Relaxed structures: Im-3m Nb(110) on Pmn21 WTe2(001)

11 cells of Nb(110) on 4 of WTe2(001), with [3-31] along [110]; the film is strained by +3.9% and +0.1% in the plane and −2.8% along its normal. The learned potential PET-MAD placed the film on the substrate, for up to three pairs of terminations. DFT then relaxed up to 6 Å on each side of the interface, with the rest of the substrate held and the rest of the film rigid, and the same atoms of each slab alone.

The interface (Nb55Te32W16), relaxed in r2SCAN+rVV10:
103
Lattice="3.4966 6.2794 0 -10.4899 6.2794 0 0 0 35.84" pbc="T T F"
Te -1.74 1.878 6.675
Te -8.733 8.157 6.675
Te -5.237 8.157 6.675
Te -1.74 8.157 6.675
Te -6.99 4.989 7.282
Te -3.493 4.989 7.282
Te 0.003 4.989 7.282
Te -6.99 11.268 7.282
W -3.49 2.506 8.65
W 0.007 2.506 8.65
W -6.986 8.785 8.65
W -3.49 8.785 8.65
W -8.743 6.552 8.862
W -5.247 6.552 8.862
W -1.75 6.552 8.862
W 1.747 6.552 8.862
Te -5.249 4.063 10.217
Te -1.752 4.063 10.217
Te 1.744 4.063 10.217
Te -5.249 10.343 10.217
Te 0 0.895 10.838
Te -6.993 7.175 10.838
Te -3.497 7.175 10.838
Te 0 7.175 10.838
Te -3.44 4.551 13.846
Te -6.998 4.528 13.897
Te 0.006 4.557 13.922
Te -6.937 10.854 13.919
Te -8.736 7.81 14.424
Te -1.693 7.757 14.412
Te -1.744 1.4 14.543
Te -5.223 7.692 14.56
W -5.178 3.957 15.806
W -1.768 3.913 15.875
W 1.792 4.008 15.871
W -5.226 10.222 15.925
W -7.166 6.215 15.995
W -3.308 6.196 15.996
W -10.339 6.236 16.057
W -0.106 6.197 16.064
Te 0.04 2.434 17.448
Te -3.526 2.385 17.5
Te -3.436 8.635 17.491
Te -7.001 8.697 17.59
Te -5.239 5.674 17.793
Te 1.783 5.58 18.039
Te -1.719 5.434 18.107
Te -8.715 5.599 18.096
Nb -0.243 0.896 20.117
Nb -2.765 3.179 20.247
Nb 0.104 3.7 20.152
Nb 0.327 6.706 20.171
Nb -2.193 8.977 20.211
Nb -7.851 7.745 20.335
Nb -4.994 8.359 20.283
Nb -7.55 10.485 20.261
Nb -5.325 5.499 20.509
Nb -2.578 6.165 20.568
Nb -4.642 11.124 20.626
Nb -1.505 2.054 22.463
Nb 1.304 2.629 22.475
Nb -1.16 4.916 22.531
Nb 1.628 5.495 22.467
Nb -0.849 7.779 22.518
Nb -4.004 4.307 22.601
Nb -9.563 6.067 22.553
Nb -6.649 6.658 22.622
Nb -6.323 9.486 22.561
Nb -3.781 7.256 22.651
Nb -3.37 10.012 22.658
Nb -0.261 0.927 24.799
Nb -2.804 3.21 24.799
Nb 0.057 3.781 24.799
Nb -8.208 4.923 24.799
Nb -5.347 5.494 24.799
Nb -2.486 6.065 24.799
Nb 0.375 6.635 24.799
Nb -7.89 7.777 24.799
Nb -5.029 8.348 24.799
Nb -2.168 8.919 24.799
Nb -7.572 10.631 24.799
Nb -1.53 2.071 27.093
Nb 1.331 2.642 27.093
Nb -4.073 4.355 27.093
Nb -1.212 4.925 27.093
Nb 1.648 5.496 27.093
Nb -9.477 6.067 27.093
Nb -6.616 6.638 27.093
Nb -3.755 7.209 27.093
Nb -0.895 7.78 27.093
Nb -6.298 9.492 27.093
Nb -3.438 10.063 27.093
Nb -0.258 0.934 29.26
Nb -2.801 3.217 29.26
Nb 0.06 3.788 29.26
Nb -8.205 4.929 29.26
Nb -5.344 5.5 29.26
Nb -2.483 6.071 29.26
Nb 0.378 6.642 29.26
Nb -7.887 7.784 29.26
Nb -5.026 8.355 29.26
Nb -2.165 8.925 29.26
Nb -7.569 10.638 29.26

The strained slab of Im-3m Nb(110) alone (Nb55), relaxed in r2SCAN+rVV10:
55
Lattice="3.4966 6.2794 0 -10.4899 6.2794 0 0 0 22.4" pbc="T T F"
Nb -0.222 0.994 6.772
Nb -2.764 3.278 6.771
Nb 0.098 3.85 6.771
Nb -8.169 4.989 6.771
Nb -5.308 5.561 6.771
Nb -2.446 6.132 6.771
Nb 0.415 6.703 6.771
Nb -7.851 7.846 6.771
Nb -4.99 8.415 6.771
Nb -2.129 8.986 6.771
Nb -7.533 10.698 6.771
Nb -1.49 2.133 8.94
Nb 1.37 2.704 8.941
Nb -4.033 4.416 8.94
Nb -1.172 4.987 8.94
Nb 1.689 5.558 8.941
Nb -9.437 6.129 8.94
Nb -6.577 6.7 8.94
Nb -3.715 7.27 8.94
Nb -0.854 7.842 8.941
Nb -6.258 9.554 8.941
Nb -3.398 10.125 8.94
Nb -0.217 0.988 11.205
Nb -2.76 3.271 11.205
Nb 0.101 3.842 11.205
Nb -8.164 4.984 11.205
Nb -5.303 5.554 11.205
Nb -2.442 6.125 11.205
Nb 0.419 6.696 11.205
Nb -7.846 7.838 11.205
Nb -4.985 8.409 11.205
Nb -2.124 8.98 11.205
Nb -7.528 10.692 11.205
Nb -1.486 2.132 13.499
Nb 1.375 2.703 13.499
Nb -4.029 4.415 13.499
Nb -1.168 4.986 13.499
Nb 1.693 5.557 13.499
Nb -9.433 6.128 13.499
Nb -6.572 6.699 13.499
Nb -3.711 7.27 13.499
Nb -0.85 7.84 13.499
Nb -6.254 9.553 13.499
Nb -3.393 10.124 13.499
Nb -0.214 0.994 15.666
Nb -2.757 3.278 15.666
Nb 0.104 3.849 15.666
Nb -8.161 4.99 15.666
Nb -5.3 5.561 15.666
Nb -2.439 6.132 15.666
Nb 0.422 6.703 15.666
Nb -7.843 7.845 15.666
Nb -4.982 8.415 15.666
Nb -2.121 8.986 15.666
Nb -7.525 10.699 15.666
